Relaxed structures from a DFT study of the asymmetric 90.0° tilt grain boundary about [110], (-1 1 0)/(0 0 -1) in fcc Cu

They can include metastable forms and reference structures, such as a clean host or a free molecule. Learned potentials proposed many of the starting structures, and made any amorphous part.

A form of the boundary (Cu364), relaxed in r2SCAN:
364
Lattice="5.0567 0 0.0044 0 25.1566 0.0173 2.5468 -6.9723 33.0824" pbc="T T T"
Cu 0.634 0.908 0.64
Cu 3.163 0.908 0.639
Cu 0.635 11.672 0.623
Cu 3.164 11.672 0.623
Cu 0.634 15.312 0.61
Cu 3.162 15.312 0.61
Cu 0.634 18.893 0.592
Cu 3.162 18.893 0.592
Cu 0.633 22.443 0.593
Cu 3.162 22.443 0.593
Cu 0.635 4.487 0.696
Cu 3.164 4.487 0.696
Cu 0.635 8.046 0.664
Cu 3.163 8.046 0.664
Cu 1.903 2.715 1.945
Cu 4.431 2.715 1.945
Cu 1.905 9.871 1.885
Cu 4.434 9.871 1.885
Cu 1.903 13.5 1.857
Cu 4.432 13.5 1.857
Cu 1.903 17.109 1.868
Cu 4.431 17.109 1.868
Cu 1.901 20.656 1.868
Cu 4.43 20.656 1.868
Cu 1.903 24.247 1.87
Cu 4.431 24.247 1.87
Cu 1.904 6.249 1.959
Cu 4.432 6.249 1.959
Cu 0.645 0.868 3.137
Cu 3.173 0.868 3.137
Cu 0.645 11.679 3.107
Cu 3.173 11.679 3.107
Cu 0.643 15.313 3.116
Cu 3.171 15.313 3.116
Cu 0.642 22.461 3.109
Cu 3.17 22.461 3.109
Cu 0.645 8.115 3.172
Cu 3.173 8.115 3.172
Cu 0.642 18.868 3.159
Cu 3.171 18.868 3.159
Cu 0.645 4.468 3.342
Cu 3.173 4.468 3.342
Cu 1.913 13.479 4.331
Cu 4.441 13.479 4.331
Cu 1.91 -0.829 4.416
Cu 4.439 -0.829 4.416
Cu 1.914 2.548 4.427
Cu 4.442 2.548 4.427
Cu 1.914 6.383 4.42
Cu 4.442 6.383 4.42
Cu 1.912 9.899 4.404
Cu 4.441 9.899 4.404
Cu 1.908 17.105 4.412
Cu 4.437 17.105 4.412
Cu 1.912 20.619 4.397
Cu 4.44 20.619 4.397
Cu 0.652 22.485 5.54
Cu 3.181 22.485 5.54
Cu 0.651 11.746 5.604
Cu 3.179 11.746 5.604
Cu 0.651 15.186 5.607
Cu 3.18 15.186 5.607
Cu 0.652 8.166 5.817
Cu 3.18 8.166 5.817
Cu 0.65 0.904 5.938
Cu 3.178 0.904 5.938
Cu 0.65 18.873 5.857
Cu 3.178 18.873 5.857
Cu 0.651 3.405 6.321
Cu 3.18 3.405 6.321
Cu 0.652 5.784 6.406
Cu 3.18 5.784 6.406
Cu 1.919 16.877 6.83
Cu 4.447 16.877 6.83
Cu 1.917 20.867 6.848
Cu 4.445 20.867 6.848
Cu 1.92 -1.071 6.89
Cu 4.448 -1.071 6.89
Cu 1.917 10.071 6.872
Cu 4.445 10.071 6.872
Cu 1.917 13.444 6.911
Cu 4.446 13.444 6.911
Cu 1.915 2.043 7.991
Cu 4.444 2.043 7.991
Cu 1.918 7.247 7.978
Cu 4.446 7.247 7.978
Cu 1.916 4.595 8.156
Cu 4.444 4.595 8.156
Cu 0.655 11.818 8.289
Cu 3.183 11.818 8.294
Cu 0.655 15.055 8.274
Cu 3.183 15.054 8.278
Cu 0.654 22.48 8.401
Cu 3.182 22.48 8.405
Cu 3.181 19.882 8.636
Cu 5.71 19.883 8.636
Cu 3.186 -0.005 8.654
Cu 5.714 -0.005 8.654
Cu 3.181 9.258 8.752
Cu 5.709 9.258 8.752
Cu 3.183 17.503 8.755
Cu 5.712 17.503 8.755
Cu 3.18 3.338 9.898
Cu 5.708 3.338 9.898
Cu 3.182 5.925 9.86
Cu 5.71 5.925 9.86
Cu 1.92 13.423 9.898
Cu 4.448 13.423 9.898
Cu 1.918 10.814 10.218
Cu 4.446 10.814 10.218
Cu 1.919 15.995 10.248
Cu 4.448 15.995 10.248
Cu 1.921 -1.416 10.284
Cu 4.45 -1.416 10.284
Cu 1.917 21.253 10.294
Cu 4.446 21.253 10.294
Cu 1.924 1.194 10.414
Cu 4.453 1.194 10.414
Cu 1.917 8.052 10.433
Cu 4.445 8.052 10.433
Cu 1.918 18.704 10.45
Cu 4.446 18.704 10.45
Cu 1.917 4.652 11.741
Cu 4.446 4.652 11.741
Cu 3.182 12.175 11.862
Cu 5.711 12.175 11.862
Cu 3.184 14.647 11.877
Cu 5.712 14.647 11.877
Cu 3.182 9.558 11.996
Cu 5.711 9.558 11.996
Cu 3.182 17.27 12.019
Cu 5.711 17.27 12.019
Cu 3.187 -0.173 12.12
Cu 5.715 -0.173 12.12
Cu 3.181 19.969 12.119
Cu 5.709 19.969 12.119
Cu 3.184 22.477 12.098
Cu 5.712 22.477 12.098
Cu 3.192 2.405 12.204
Cu 5.72 2.405 12.204
Cu 3.182 6.889 12.182
Cu 5.71 6.889 12.182
Cu 1.919 10.906 13.707
Cu 4.447 10.906 13.707
Cu 1.919 13.424 13.683
Cu 4.447 13.424 13.683
Cu 1.918 15.956 13.696
Cu 4.446 15.956 13.696
Cu 1.919 8.374 13.833
Cu 4.447 8.374 13.833
Cu 1.917 18.564 13.768
Cu 4.446 18.564 13.768
Cu 1.92 -1.474 13.919
Cu 4.449 -1.475 13.919
Cu 1.918 21.165 13.888
Cu 4.446 21.165 13.888
Cu 1.924 1.018 13.956
Cu 4.452 1.018 13.956
Cu 1.929 3.493 14.029
Cu 4.458 3.493 14.029
Cu 1.919 5.885 14.019
Cu 4.447 5.885 14.019
Cu 3.183 12.189 15.491
Cu 5.712 12.189 15.491
Cu 3.182 14.718 15.466
Cu 5.71 14.718 15.466
Cu 3.181 17.247 15.494
Cu 5.709 17.247 15.494
Cu 3.184 9.696 15.584
Cu 5.712 9.696 15.584
Cu 3.183 19.793 15.579
Cu 5.711 19.793 15.579
Cu 3.184 -2.794 15.689
Cu 5.712 -2.794 15.689
Cu 3.183 7.221 15.738
Cu 5.712 7.221 15.738
Cu 3.186 -0.27 15.754
Cu 5.715 -0.27 15.754
Cu 3.189 2.223 15.81
Cu 5.718 2.223 15.81
Cu 3.186 4.72 15.84
Cu 5.715 4.72 15.84
Cu 1.918 13.487 17.245
Cu 4.446 13.487 17.245
Cu 1.921 10.986 17.347
Cu 4.449 10.986 17.347
Cu 1.915 15.985 17.275
Cu 4.443 15.985 17.275
Cu 1.918 18.478 17.331
Cu 4.446 18.478 17.331
Cu 1.92 21.001 17.396
Cu 4.449 21.001 17.396
Cu 1.921 -1.585 17.506
Cu 4.45 -1.585 17.506
Cu 1.92 8.511 17.501
Cu 4.448 8.511 17.501
Cu 1.923 0.96 17.591
Cu 4.452 0.96 17.591
Cu 1.922 3.489 17.619
Cu 4.451 3.489 17.619
Cu 1.921 6.018 17.594
Cu 4.449 6.018 17.594
Cu 3.186 12.323 19.066
Cu 5.714 12.322 19.066
Cu 3.175 14.714 19.056
Cu 5.703 14.714 19.056
Cu 3.18 17.189 19.129
Cu 5.708 17.189 19.129
Cu 3.186 -2.957 19.197
Cu 5.714 -2.958 19.197
Cu 3.184 19.682 19.166
Cu 5.712 19.682 19.166
Cu 3.187 -0.357 19.317
Cu 5.715 -0.357 19.317
Cu 3.186 9.833 19.252
Cu 5.714 9.833 19.252
Cu 3.186 2.251 19.389
Cu 5.715 2.251 19.389
Cu 3.186 4.784 19.402
Cu 5.714 4.784 19.402
Cu 3.186 7.301 19.378
Cu 5.714 7.301 19.378
Cu 1.923 11.318 20.903
Cu 4.451 11.318 20.903
Cu 1.912 15.802 20.881
Cu 4.441 15.802 20.881
Cu 1.921 -4.269 20.987
Cu 4.449 -4.269 20.987
Cu 1.923 -1.762 20.966
Cu 4.452 -1.762 20.966
Cu 1.918 18.38 20.965
Cu 4.446 18.38 20.965
Cu 1.922 0.937 21.066
Cu 4.45 0.938 21.066
Cu 1.922 8.649 21.088
Cu 4.45 8.649 21.088
Cu 1.92 3.56 21.208
Cu 4.448 3.56 21.208
Cu 1.922 6.032 21.223
Cu 4.45 6.032 21.223
Cu 3.187 13.555 21.344
Cu 5.715 13.555 21.344
Cu 3.186 -0.497 22.635
Cu 5.715 -0.497 22.635
Cu 3.187 10.155 22.652
Cu 5.716 10.155 22.652
Cu 3.18 17.013 22.671
Cu 5.708 17.013 22.671
Cu 3.187 -3.046 22.791
Cu 5.715 -3.046 22.791
Cu 3.185 2.212 22.837
Cu 5.713 2.212 22.837
Cu 3.183 19.623 22.801
Cu 5.711 19.623 22.801
Cu 3.186 7.393 22.867
Cu 5.715 7.393 22.867
Cu 3.184 4.784 23.187
Cu 5.713 4.784 23.187
Cu 1.922 12.283 23.225
Cu 4.451 12.283 23.225
Cu 1.924 14.869 23.187
Cu 4.453 14.869 23.187
Cu 1.921 0.704 24.33
Cu 4.449 0.704 24.33
Cu 1.923 8.949 24.333
Cu 4.451 8.949 24.333
Cu 1.923 -1.676 24.449
Cu 4.451 -1.675 24.449
Cu 1.918 18.212 24.431
Cu 4.446 18.212 24.431
Cu 1.922 -4.273 24.68
Cu 4.45 -4.273 24.68
Cu 1.921 3.153 24.807
Cu 4.45 3.153 24.807
Cu 1.921 6.39 24.791
Cu 4.449 6.389 24.791
Cu 3.188 13.612 24.929
Cu 5.717 13.612 24.929
Cu 3.187 10.96 25.107
Cu 5.715 10.96 25.107
Cu 3.189 16.164 25.094
Cu 5.717 16.164 25.094
Cu 3.187 -2.66 26.237
Cu 5.716 -2.66 26.237
Cu 3.187 4.763 26.174
Cu 5.715 4.763 26.174
Cu 3.187 8.136 26.212
Cu 5.715 8.136 26.212
Cu 3.184 19.278 26.195
Cu 5.713 19.278 26.195
Cu 3.185 1.33 26.255
Cu 5.714 1.33 26.255
Cu 4.452 12.423 26.679
Cu 6.981 12.423 26.679
Cu 4.453 14.802 26.764
Cu 6.981 14.802 26.764
Cu 4.454 17.303 27.146
Cu 6.982 17.303 27.146
Cu 4.454 -0.666 27.227
Cu 6.983 -0.666 27.228
Cu 4.452 10.041 27.268
Cu 6.981 10.041 27.268
Cu 4.452 -4.278 27.545
Cu 6.98 -4.278 27.545
Cu 4.453 3.021 27.478
Cu 6.981 3.021 27.478
Cu 4.454 6.461 27.481
Cu 6.982 6.461 27.481
Cu 3.192 -2.412 28.688
Cu 5.721 -2.412 28.688
Cu 3.196 1.103 28.673
Cu 5.724 1.103 28.673
Cu 3.192 8.308 28.681
Cu 5.72 8.308 28.681
Cu 3.19 11.824 28.665
Cu 5.719 11.824 28.665
Cu 3.19 15.659 28.658
Cu 5.719 15.659 28.658
Cu 3.194 19.036 28.669
Cu 5.722 19.036 28.669
Cu 3.191 4.728 28.754
Cu 5.72 4.728 28.754
Cu 4.459 13.739 29.743
Cu 6.988 13.739 29.743
Cu 4.462 -0.66 29.926
Cu 6.99 -0.66 29.926
Cu 4.459 10.092 29.913
Cu 6.987 10.092 29.913
Cu 4.46 17.339 29.948
Cu 6.988 17.339 29.948
Cu 4.463 -4.254 29.976
Cu 6.991 -4.254 29.976
Cu 4.462 2.894 29.969
Cu 6.99 2.894 29.969
Cu 4.459 6.529 29.978
Cu 6.988 6.529 29.978
Cu 3.201 11.958 31.126
Cu 5.729 11.958 31.126
Cu 3.202 15.492 31.14
Cu 5.73 15.492 31.14
Cu 3.201 -6.04 31.215
Cu 5.729 -6.04 31.215
Cu 3.203 -2.449 31.217
Cu 5.731 -2.449 31.217
Cu 3.202 1.098 31.217
Cu 5.73 1.098 31.217
Cu 3.201 4.708 31.228
Cu 5.729 4.708 31.228
Cu 3.199 8.336 31.2
Cu 5.727 8.336 31.2
Cu 4.469 10.161 32.421
Cu 6.998 10.161 32.421
Cu 4.469 13.72 32.389
Cu 6.997 13.72 32.389
Cu 4.47 17.299 32.445
Cu 6.998 17.299 32.445
Cu 4.471 -4.236 32.492
Cu 6.999 -4.236 32.492
Cu 4.47 -0.686 32.493
Cu 6.999 -0.686 32.493
Cu 4.47 2.895 32.474
Cu 6.998 2.895 32.474
Cu 4.469 6.535 32.461
Cu 6.997 6.535 32.461
